Relaxed structures: Ta2CrB6

In Ta2CrB6, one B atom in 24 (site 1 of 2) was replaced by C, Al or P. All runs used one cell of 36 atoms, in which the atoms and the lattice relaxed.

Ta2CrB6 (P6/mmm), spin-polarized, relaxed in r2SCAN:
{"group": "P6/mmm", "cell": {"a": 3.067, "c": 9.669}, "sites": [["B", "2d", "1/3", "2/3", 0.5], ["B", "4h", "1/3", "2/3", 0.1568], ["Cr", "1a", 0, 0, 0], ["Ta", "2e", 0, 0, 0.3311]]}

Ta2CrB6 (P6/mmm), spin-polarized, relaxed in HSE06:
{"group": "P6/mmm", "cell": {"a": 3.063, "c": 9.7}, "sites": [["B", "2d", "1/3", "2/3", 0.5], ["B", "4h", "1/3", "2/3", 0.1585], ["Cr", "1a", 0, 0, 0], ["Ta", "2e", 0, 0, 0.332]]}

C substituting for B (site 1 of 2) in Ta2CrB6 (P6/mmm), 1 in 24, spin-polarized, relaxed in r2SCAN:
{"group": "P-6m2", "cell": {"a": 6.094, "c": 9.764}, "sites": [["B", "1f", "2/3", "1/3", 0.5], ["B", "2g", 0, 0, 0.1566], ["B", "2i", "2/3", "1/3", 0.1558], ["B", "3k", 0.1632, 0.3264, 0.5], ["B", "3k", 0.5007, 0.0014, 0.5], ["B", "6n", 0.0003, 0.5001, 0.1564], ["B", "6n", 0.1667, 0.3335, 0.1558], ["C", "1b", 0, 0, 0.5], ["Cr", "1c", "1/3", "2/3", 0], ["Cr", "3j", 0.3333, 0.1666, 0], ["Ta", "2h", "1/3", "2/3", 0.3315], ["Ta", "6n", 0.3359, 0.168, 0.3286]]}

C substituting for B (site 1 of 2) in Ta2CrB6 (P6/mmm), 1 in 24, spin-polarized, relaxed in PBEsol:
{"group": "P-6m2", "cell": {"a": 6.102, "c": 9.495}, "sites": [["B", "1f", "2/3", "1/3", 0.5], ["B", "2g", 0, 0, 0.1519], ["B", "2i", "2/3", "1/3", 0.1514], ["B", "3k", 0.1633, 0.3266, 0.5], ["B", "3k", 0.5004, 0.0008, 0.5], ["B", "6n", 0, 0.5, 0.1518], ["B", "6n", 0.1667, 0.3335, 0.1511], ["C", "1b", 0, 0, 0.5], ["Cr", "1c", "1/3", "2/3", 0], ["Cr", "3j", 0.3327, 0.1663, 0], ["Ta", "2h", "1/3", "2/3", 0.3274], ["Ta", "6n", 0.3349, 0.1675, 0.3257]]}

C substituting for B (site 1 of 2) in Ta2CrB6 (P6/mmm), 1 in 24, spin-polarized, relaxed in HSE06:
{"group": "P-6m2", "cell": {"a": 6.084, "c": 9.801}, "sites": [["B", "1f", "2/3", "1/3", 0.5], ["B", "2g", 0, 0, 0.1584], ["B", "2i", "2/3", "1/3", 0.1577], ["B", "3k", 0.1631, 0.3262, 0.5], ["B", "3k", 0.5008, 0.0016, 0.5], ["B", "6n", 0.0002, 0.5001, 0.1582], ["B", "6n", 0.1667, 0.3334, 0.1577], ["C", "1b", 0, 0, 0.5], ["Cr", "1c", "1/3", "2/3", 0], ["Cr", "3j", 0.3333, 0.1666, 0], ["Ta", "2h", "1/3", "2/3", 0.3329], ["Ta", "6n", 0.3356, 0.1678, 0.3298]]}

Al substituting for B (site 1 of 2) in Ta2CrB6 (P6/mmm), 1 in 24, spin-polarized, relaxed in r2SCAN:
{"group": "P-6m2", "cell": {"a": 6.22, "c": 9.701}, "sites": [["Al", "1b", 0, 0, 0.5], ["B", "1f", "2/3", "1/3", 0.5], ["B", "2g", 0, 0, 0.1558], ["B", "2i", "2/3", "1/3", 0.1535], ["B", "3k", 0.1806, 0.3612, 0.5], ["B", "3k", 0.5, 0.0001, 0.5], ["B", "6n", 0.0012, 0.5006, 0.1533], ["B", "6n", 0.1664, 0.3328, 0.1555], ["Cr", "1c", "1/3", "2/3", 0], ["Cr", "3j", 0.3331, 0.1665, 0], ["Ta", "2h", "1/3", "2/3", 0.3266], ["Ta", "6n", 0.3431, 0.1715, 0.3246]]}

Al substituting for B (site 1 of 2) in Ta2CrB6 (P6/mmm), 1 in 24, spin-polarized, relaxed in PBEsol:
{"group": "P-6m2", "cell": {"a": 6.221, "c": 9.459}, "sites": [["Al", "1b", 0, 0, 0.5], ["B", "1f", "2/3", "1/3", 0.5], ["B", "2g", 0, 0, 0.1503], ["B", "2i", "2/3", "1/3", 0.1468], ["B", "3k", 0.1809, 0.3618, 0.5], ["B", "3k", 0.5005, 0.0011, 0.5], ["B", "6n", 0.0014, 0.5007, 0.147], ["B", "6n", 0.1665, 0.333, 0.15], ["Cr", "1c", "1/3", "2/3", 0], ["Cr", "3j", 0.3329, 0.1665, 0], ["Ta", "2h", "1/3", "2/3", 0.3216], ["Ta", "6n", 0.3439, 0.1719, 0.3186]]}

Al substituting for B (site 1 of 2) in Ta2CrB6 (P6/mmm), 1 in 24, spin-polarized, relaxed in HSE06:
{"group": "P-6m2", "cell": {"a": 6.207, "c": 9.749}, "sites": [["Al", "1b", 0, 0, 0.5], ["B", "1f", "2/3", "1/3", 0.5], ["B", "2g", 0, 0, 0.1576], ["B", "2i", "2/3", "1/3", 0.1556], ["B", "3k", 0.1804, 0.3608, 0.5], ["B", "3k", 0.5, 0, 0.5], ["B", "6n", 0.0012, 0.5006, 0.1552], ["B", "6n", 0.1664, 0.3329, 0.1572], ["Cr", "1c", "1/3", "2/3", 0], ["Cr", "3j", 0.3328, 0.1664, 0], ["Ta", "2h", "1/3", "2/3", 0.3279], ["Ta", "6n", 0.3428, 0.1714, 0.3259]]}

P substituting for B (site 1 of 2) in Ta2CrB6 (P6/mmm), 1 in 24, spin-polarized, relaxed in r2SCAN:
{"group": "P-6m2", "cell": {"a": 6.165, "c": 9.789}, "sites": [["B", "1f", "2/3", "1/3", 0.5], ["B", "2g", 0, 0, 0.1535], ["B", "2i", "2/3", "1/3", 0.1533], ["B", "3k", 0.1769, 0.3538, 0.5], ["B", "3k", 0.5007, 0.0013, 0.5], ["B", "6n", 0.0005, 0.5003, 0.1537], ["B", "6n", 0.1664, 0.3328, 0.1548], ["Cr", "1c", "1/3", "2/3", 0], ["Cr", "3j", 0.3337, 0.1668, 0], ["P", "1b", 0, 0, 0.5], ["Ta", "2h", "1/3", "2/3", 0.3266], ["Ta", "6n", 0.3391, 0.1696, 0.3255]]}

P substituting for B (site 1 of 2) in Ta2CrB6 (P6/mmm), 1 in 24, spin-polarized, relaxed in PBEsol:
{"group": "P-6m2", "cell": {"a": 6.177, "c": 9.512}, "sites": [["B", "1f", "2/3", "1/3", 0.5], ["B", "2g", 0, 0, 0.1488], ["B", "2i", "2/3", "1/3", 0.148], ["B", "3k", 0.1772, 0.3543, 0.5], ["B", "3k", 0.5008, 0.0015, 0.5], ["B", "6n", 0.0006, 0.5003, 0.1485], ["B", "6n", 0.1664, 0.3328, 0.1499], ["Cr", "1c", "1/3", "2/3", 0], ["Cr", "3j", 0.3341, 0.167, 0], ["P", "1b", 0, 0, 0.5], ["Ta", "2h", "1/3", "2/3", 0.3221], ["Ta", "6n", 0.3397, 0.1699, 0.3207]]}

P substituting for B (site 1 of 2) in Ta2CrB6 (P6/mmm), 1 in 24, spin-polarized, relaxed in HSE06:
{"group": "P-6m2", "cell": {"a": 6.154, "c": 9.835}, "sites": [["B", "1f", "2/3", "1/3", 0.5], ["B", "2g", 0, 0, 0.1554], ["B", "2i", "2/3", "1/3", 0.1553], ["B", "3k", 0.1769, 0.3538, 0.5], ["B", "3k", 0.5006, 0.0012, 0.5], ["B", "6n", 0.0004, 0.5002, 0.1559], ["B", "6n", 0.1664, 0.3328, 0.1568], ["Cr", "1c", "1/3", "2/3", 0], ["Cr", "3j", 0.3334, 0.1667, 0], ["P", "1b", 0, 0, 0.5], ["Ta", "2h", "1/3", "2/3", 0.3277], ["Ta", "6n", 0.3387, 0.1693, 0.3269]]}
